Relaxed structures from a DFT study of the Σ17 (334)[1-10] symmetric tilt grain boundary in rock-salt MgO

They can include metastable forms and reference structures, such as a clean host or a free molecule. Learned potentials proposed many of the starting structures, and made any amorphous part.

One form of the boundary (85 Mg and 85 O atoms), relaxed in r2SCAN:
170
Lattice="2.9725 0 0 0 17.3326 0 -1.4863 7.6748 31.4309" pbc="T T T"
O 1.486 0 0
Mg 1.486 8.666 0
Mg 0 6.111 0.385
O 0 14.781 0.424
Mg 1.486 3.579 0.693
O 1.486 12.254 0.732
Mg 0 1.04 1.031
O 0 9.703 1.034
O 1.486 7.107 1.461
Mg 1.486 15.783 1.5
O 0 4.573 1.798
Mg 0 13.244 1.845
O 1.486 2.051 2.101
Mg 1.486 10.705 2.11
Mg 0 8.137 2.519
O 0 16.808 2.557
Mg 1.486 5.589 2.934
O 1.486 14.261 2.994
Mg 0 3.101 3.231
O 0 11.753 3.249
O 1.486 9.186 3.468
Mg 1.486 17.886 3.493
O 0 6.548 4.018
Mg 0 15.221 4.105
O 1.486 4.078 4.366
Mg 1.486 12.717 4.4
Mg 0 10.152 4.521
O 0 1.541 4.552
Mg 1.486 7.538 5.102
O 1.486 16.222 5.18
Mg 0 5.099 5.597
Mg 1.486 2.578 5.729
O 1.486 11.168 5.71
O 0 13.716 5.654
O 0 8.667 5.822
Mg 0 17.42 5.879
O 1.486 6.131 6.789
Mg 1.486 9.529 6.835
O 0 3.533 6.888
Mg 0 12.072 6.879
Mg 1.486 14.676 6.915
O 1.486 18.309 6.948
O 0 9.659 8.219
Mg 1.486 3.413 8.291
Mg 0 6.021 8.264
O 1.486 12.219 8.279
Mg 0 18.2 8.335
O 0 14.813 8.389
Mg 1.486 8.766 9.288
Mg 0 11.259 9.438
O 1.486 17.348 9.361
O 0 2.509 9.466
O 1.486 5.054 9.522
Mg 1.486 13.78 9.577
O 0 7.561 9.978
Mg 0 16.219 10.079
O 1.486 10.221 10.608
Mg 1.486 18.83 10.657
Mg 0 4.06 10.775
O 0 12.764 10.799
Mg 1.486 6.566 11.068
O 1.486 15.236 11.169
Mg 0 9.232 11.668
O 0 17.867 11.723
O 1.486 3.093 11.934
Mg 1.486 11.781 11.931
O 0 5.602 12.178
Mg 0 14.27 12.242
O 1.486 8.149 12.597
Mg 1.486 16.821 12.672
O 0 10.733 13.046
Mg 0 19.385 13.075
Mg 1.486 4.591 13.33
O 1.486 13.262 13.363
Mg 0 7.131 13.675
O 0 15.801 13.745
Mg 1.486 9.716 14.12
O 1.486 18.38 14.172
O 0 3.589 14.454
Mg 0 12.256 14.457
O 1.486 6.12 14.744
Mg 1.486 14.79 14.798
O 0 8.677 15.145
Mg 0 17.351 15.207
O 1.486 11.233 15.546
Mg 1.486 19.9 15.571
Mg 0 5.108 15.86
O 0 13.774 15.885
Mg 1.486 7.656 16.224
O 1.486 16.331 16.286
Mg 0 10.217 16.633
O 0 18.887 16.687
Mg 1.486 12.752 16.974
O 1.486 21.418 16.977
O 0 6.628 17.259
Mg 0 15.291 17.311
O 1.486 9.207 17.686
Mg 1.486 17.876 17.756
O 0 11.745 18.068
Mg 0 20.417 18.101
Mg 1.486 5.623 18.356
O 1.486 14.275 18.385
Mg 0 8.187 18.759
O 0 16.858 18.834
Mg 1.486 10.737 19.189
O 1.486 19.406 19.253
Mg 0 13.226 19.5
O 0 21.914 19.497
O 1.486 7.14 19.707
Mg 1.486 15.776 19.763
O 0 9.772 20.262
Mg 0 18.442 20.363
O 1.486 12.243 20.632
Mg 1.486 20.947 20.656
Mg 0 6.177 20.774
O 0 14.786 20.823
Mg 1.486 8.788 21.352
O 1.486 17.446 21.453
Mg 0 11.228 21.854
O 0 19.953 21.908
Mg 1.486 13.749 21.993
O 1.486 22.498 21.965
O 0 7.66 22.07
Mg 0 16.241 22.143
O 1.486 10.194 23.042
Mg 1.486 6.807 23.095
Mg 0 21.594 23.14
O 0 12.788 23.152
O 1.486 15.348 23.212
Mg 1.486 18.987 23.167
O 0 6.698 24.483
Mg 0 10.332 24.516
O 1.486 21.474 24.543
Mg 1.486 12.936 24.552
Mg 0 15.478 24.596
O 0 18.876 24.642
Mg 1.486 7.587 25.552
O 1.486 16.34 25.609
O 0 13.839 25.721
Mg 0 22.43 25.702
O 1.486 11.292 25.777
Mg 1.486 19.908 25.833
O 0 8.786 26.251
Mg 0 17.469 26.328
Mg 1.486 14.856 26.909
O 1.486 23.467 26.879
Mg 0 12.29 27.031
O 0 20.929 27.065
Mg 1.486 9.786 27.326
O 1.486 18.459 27.412
Mg 0 7.121 27.938
O 0 15.821 27.963
O 1.486 13.255 28.182
Mg 1.486 21.906 28.2
O 0 10.747 28.437
Mg 0 19.419 28.497
O 1.486 8.2 28.874
Mg 1.486 16.87 28.912
Mg 0 14.302 29.321
O 0 22.956 29.33
Mg 1.486 11.763 29.586
O 1.486 20.435 29.633
Mg 0 9.225 29.931
O 0 17.9 29.969
O 1.486 15.305 30.397
Mg 1.486 23.967 30.4
O 0 12.754 30.699
Mg 0 21.428 30.738
O 1.486 10.226 31.007
Mg 1.486 18.896 31.046

One form of the boundary (83 Mg and 83 O atoms), relaxed in r2SCAN:
166
Lattice="2.9725 0 0 0 17.3326 0 -1.4863 -7.0347 30.7719" pbc="T T T"
Mg 0.743 7.388 0.092
O 0.743 16.053 0.246
Mg 2.229 4.839 0.368
O 2.229 13.5 0.727
Mg 0.743 2.288 0.791
O 0.743 10.967 1.05
O 2.229 8.42 1.236
Mg 2.229 -0.259 1.266
O 0.743 5.86 1.446
O 2.229 3.3 1.836
Mg 0.743 14.523 1.786
Mg 2.229 11.978 2.193
O 0.743 0.758 2.29
Mg 0.743 9.443 2.387
Mg 2.229 6.871 2.537
O 2.229 15.545 2.801
Mg 0.743 4.306 2.895
Mg 2.229 1.766 3.348
O 0.743 12.97 3.348
O 2.229 10.459 3.589
O 0.743 7.9 3.681
Mg 0.743 -0.741 3.788
O 2.229 5.339 3.881
O 0.743 2.755 4.396
Mg 2.229 13.987 4.443
O 2.229 0.305 4.826
Mg 2.229 8.876 4.829
Mg 0.743 11.451 4.808
Mg 0.743 6.309 4.907
O 0.743 15.066 5.363
Mg 2.229 3.722 5.46
Mg 0.743 1.323 5.984
O 2.229 7.31 6.083
O 0.743 9.802 6.075
O 2.229 12.391 6.109
Mg 2.229 -1.161 6.197
O 0.743 4.826 6.24
O 2.229 2.375 7.124
Mg 2.229 5.707 7.168
Mg 0.743 8.15 7.242
O 0.743 -0.236 7.272
Mg 2.229 10.644 7.306
Mg 0.743 13.148 7.542
O 0.743 6.152 8.507
Mg 0.743 2.393 8.589
O 2.229 8.686 8.574
Mg 2.229 -0.207 8.679
O 0.743 11.214 8.668
O 2.229 13.685 8.946
Mg 2.229 5.25 9.632
O 0.743 -0.998 9.79
O 2.229 1.532 9.831
Mg 0.743 7.741 9.776
Mg 2.229 10.249 9.913
Mg 0.743 12.75 10.146
O 0.743 4.059 10.28
Mg 2.229 -2.136 10.528
O 2.229 6.716 10.906
Mg 0.743 0.479 11.075
O 0.743 9.246 11.092
Mg 2.229 3.003 11.333
O 2.229 11.75 11.317
O 0.743 14.239 11.687
Mg 0.743 5.701 11.966
O 2.229 -0.464 12.182
Mg 2.229 8.269 12.232
O 0.743 2.068 12.443
Mg 0.743 10.79 12.469
Mg 2.229 13.289 12.79
O 2.229 4.628 12.867
Mg 0.743 -1.513 13.163
O 0.743 7.218 13.32
Mg 2.229 1.019 13.566
O 2.229 9.763 13.598
Mg 0.743 3.576 13.903
O 0.743 12.285 13.915
O 2.229 -2.52 14.28
Mg 2.229 6.199 14.382
O 0.743 0.033 14.665
Mg 0.743 8.766 14.709
O 2.229 2.577 14.973
Mg 2.229 11.296 15.034
Mg 0.743 -3.517 15.386
O 0.743 5.149 15.386
Mg -0.743 -0.998 15.738
O -0.743 7.721 15.799
Mg 0.743 1.532 16.063
O 0.743 10.265 16.107
Mg -0.743 4.099 16.39
O -0.743 12.818 16.492
O 0.743 -1.987 16.857
Mg 0.743 6.722 16.869
O -0.743 0.534 17.174
Mg -0.743 9.279 17.206
O 0.743 3.08 17.452
Mg 0.743 11.811 17.609
O -0.743 5.67 17.905
Mg -0.743 -2.991 17.982
Mg 0.743 -0.492 18.303
O 0.743 8.23 18.329
Mg -0.743 2.029 18.54
O -0.743 10.762 18.59
Mg 0.743 4.597 18.806
O 0.743 -3.941 19.085
Mg -0.743 7.294 19.439
O -0.743 -1.452 19.454
O 0.743 1.052 19.68
Mg 0.743 9.819 19.697
O -0.743 3.582 19.866
Mg -0.743 12.434 20.244
O 0.743 6.239 20.492
Mg 0.743 -2.452 20.626
Mg -0.743 0.049 20.858
O -0.743 8.766 20.941
Mg 0.743 2.557 20.996
O 0.743 11.296 20.982
Mg -0.743 5.048 21.139
O -0.743 -3.387 21.825
O 0.743 -0.916 22.104
Mg -0.743 10.505 22.093
O -0.743 1.612 22.198
Mg 0.743 7.905 22.183
O 0.743 4.146 22.265
Mg 0.743 -2.85 23.23
Mg -0.743 -0.346 23.466
Mg 0.743 2.148 23.53
O 0.743 10.533 23.5
Mg -0.743 4.591 23.604
O -0.743 7.923 23.648
O 0.743 5.471 24.532
Mg -0.743 11.459 24.575
O -0.743 -2.093 24.662
O 0.743 0.496 24.697
O -0.743 2.988 24.688
Mg 0.743 8.974 24.788
Mg -0.743 6.576 25.312
O 0.743 -4.769 25.409
Mg -0.743 1.421 25.943
Mg 0.743 3.989 25.864
O -0.743 9.992 25.946
Mg 0.743 -1.153 25.964
Mg -0.743 -3.689 26.329
O 0.743 7.543 26.376
O -0.743 4.959 26.891
Mg 0.743 11.039 26.984
O 0.743 2.398 27.091
O -0.743 -0.161 27.183
O 0.743 -2.672 27.424
Mg -0.743 8.532 27.424
Mg 0.743 5.992 27.877
O -0.743 -5.247 27.971
Mg -0.743 3.427 28.235
Mg 0.743 0.855 28.385
O 0.743 9.54 28.482
Mg -0.743 -1.68 28.579
O -0.743 6.998 28.936
Mg 0.743 -4.225 28.986
O 0.743 4.438 29.326
O -0.743 1.878 29.536
Mg -0.743 10.557 29.506
O 0.743 -0.669 29.721
O -0.743 -3.202 30.045
Mg 0.743 8.01 29.981
Mg -0.743 5.458 30.404
O 0.743 -5.755 30.526
Mg 0.743 2.91 30.68

One form of the boundary (80 Mg and 80 O atoms), relaxed in r2SCAN:
160
Lattice="2.9725 0 0 0 17.3326 0 0 0 29.8391" pbc="T T T"
Mg 0 0 0
O 0 8.666 0
O 1.486 6.132 0.154
O 0 3.6 0.466
Mg 1.486 14.748 0.57
O 1.486 1.018 0.991
Mg 0 12.214 0.994
Mg 1.486 9.692 1.191
Mg 0 7.15 1.308
Mg 1.486 4.609 1.526
O 0 15.775 1.558
Mg 0 2.039 1.988
O 1.486 13.216 2.114
O 0 10.704 2.382
O 1.486 8.165 2.493
Mg 1.486 16.803 2.516
O 0 5.629 2.637
O 1.486 3.079 2.957
Mg 0 14.202 3.223
O 0 0.482 3.518
Mg 1.486 11.711 3.597
Mg 0 9.165 3.692
Mg 1.486 6.635 3.768
Mg 0 4.08 3.94
O 1.486 15.265 4.184
Mg 1.486 1.469 4.575
O 0 12.699 4.804
O 1.486 10.119 4.909
O 1.486 5.11 5.05
O 0 7.592 4.968
Mg 0 16.365 5.017
O 0 2.591 5.383
Mg 0 11.048 6.147
Mg 1.486 13.632 6.138
O 1.486 17.329 6.066
Mg 1.486 3.58 6.216
Mg 0 6.017 6.195
Mg 1.486 8.508 6.173
Mg 0 0.088 7.46
O 0 4.304 7.46
O 1.486 6.813 7.46
O 0 9.334 7.46
O 1.486 11.868 7.46
O 0 14.396 7.46
Mg 1.486 3.58 8.704
Mg 0 6.017 8.725
Mg 1.486 8.508 8.746
Mg 0 11.048 8.772
Mg 1.486 13.632 8.781
O 1.486 17.329 8.854
O 0 2.591 9.536
O 1.486 5.11 9.87
Mg 0 16.365 9.903
O 0 7.592 9.952
O 1.486 10.119 10.011
O 0 12.699 10.116
Mg 1.486 1.469 10.345
O 1.486 15.265 10.735
Mg 0 4.08 10.98
Mg 1.486 6.635 11.152
Mg 0 9.165 11.227
Mg 1.486 11.711 11.322
O 0 0.482 11.401
Mg 0 14.202 11.697
O 1.486 3.079 11.962
O 0 5.629 12.283
O 1.486 8.165 12.427
Mg 1.486 16.803 12.404
O 0 10.704 12.537
O 1.486 13.216 12.806
Mg 0 2.039 12.931
Mg 1.486 4.609 13.394
O 0 15.775 13.362
Mg 0 7.15 13.612
Mg 1.486 9.692 13.728
O 1.486 1.018 13.929
Mg 0 12.214 13.925
Mg 1.486 14.748 14.35
O 0 3.6 14.453
O 1.486 6.132 14.765
Mg 0 0 14.92
O 0 8.666 14.92
O 1.486 11.201 15.074
O 0 13.733 15.386
Mg 1.486 2.585 15.489
Mg 0 5.119 15.914
O 1.486 16.314 15.91
Mg 1.486 7.641 16.111
Mg 0 10.182 16.227
Mg 1.486 12.724 16.446
O 0 1.558 16.477
Mg 0 15.294 16.908
O 1.486 4.116 17.033
O 0 6.629 17.302
Mg 1.486 0.53 17.435
O 1.486 9.168 17.412
O 0 11.703 17.556
O 1.486 14.253 17.877
Mg 0 3.131 18.142
O 0 16.85 18.438
Mg 1.486 5.622 18.517
Mg 0 8.167 18.612
Mg 1.486 10.698 18.687
Mg 0 13.253 18.859
O 1.486 2.068 19.104
Mg 1.486 15.864 19.494
O 0 4.633 19.724
O 1.486 7.214 19.829
Mg 0 0.968 19.936
O 0 9.741 19.887
O 1.486 12.223 19.969
O 0 14.741 20.303
O 1.486 0.003 20.985
Mg 1.486 3.7 21.058
Mg 0 6.285 21.067
Mg 1.486 8.825 21.093
Mg 0 11.315 21.114
Mg 1.486 13.753 21.135
O 0 2.937 22.379
O 1.486 5.464 22.379
O 0 7.999 22.379
O 1.486 10.52 22.379
O 0 13.029 22.379
Mg 0 17.245 22.379
Mg 0 11.315 23.644
Mg 1.486 13.753 23.623
Mg 1.486 3.7 23.701
Mg 0 6.285 23.692
Mg 1.486 8.825 23.666
O 1.486 0.003 23.773
O 0 14.741 24.456
Mg 0 0.968 24.822
O 1.486 12.223 24.79
O 1.486 7.214 24.93
O 0 9.741 24.871
O 0 4.633 25.035
Mg 1.486 15.864 25.264
O 1.486 2.068 25.655
Mg 0 13.253 25.899
Mg 0 8.167 26.147
Mg 1.486 10.698 26.071
Mg 1.486 5.622 26.242
O 0 16.85 26.321
Mg 0 3.131 26.616
O 1.486 14.253 26.882
O 0 11.703 27.202
Mg 1.486 0.53 27.323
O 1.486 9.168 27.346
O 0 6.629 27.457
O 1.486 4.116 27.725
Mg 0 15.294 27.851
O 0 1.558 28.281
Mg 1.486 12.724 28.313
Mg 0 10.182 28.531
Mg 1.486 7.641 28.648
Mg 0 5.119 28.845
O 1.486 16.314 28.848
Mg 1.486 2.585 29.269
O 0 13.733 29.373
O 1.486 11.201 29.685
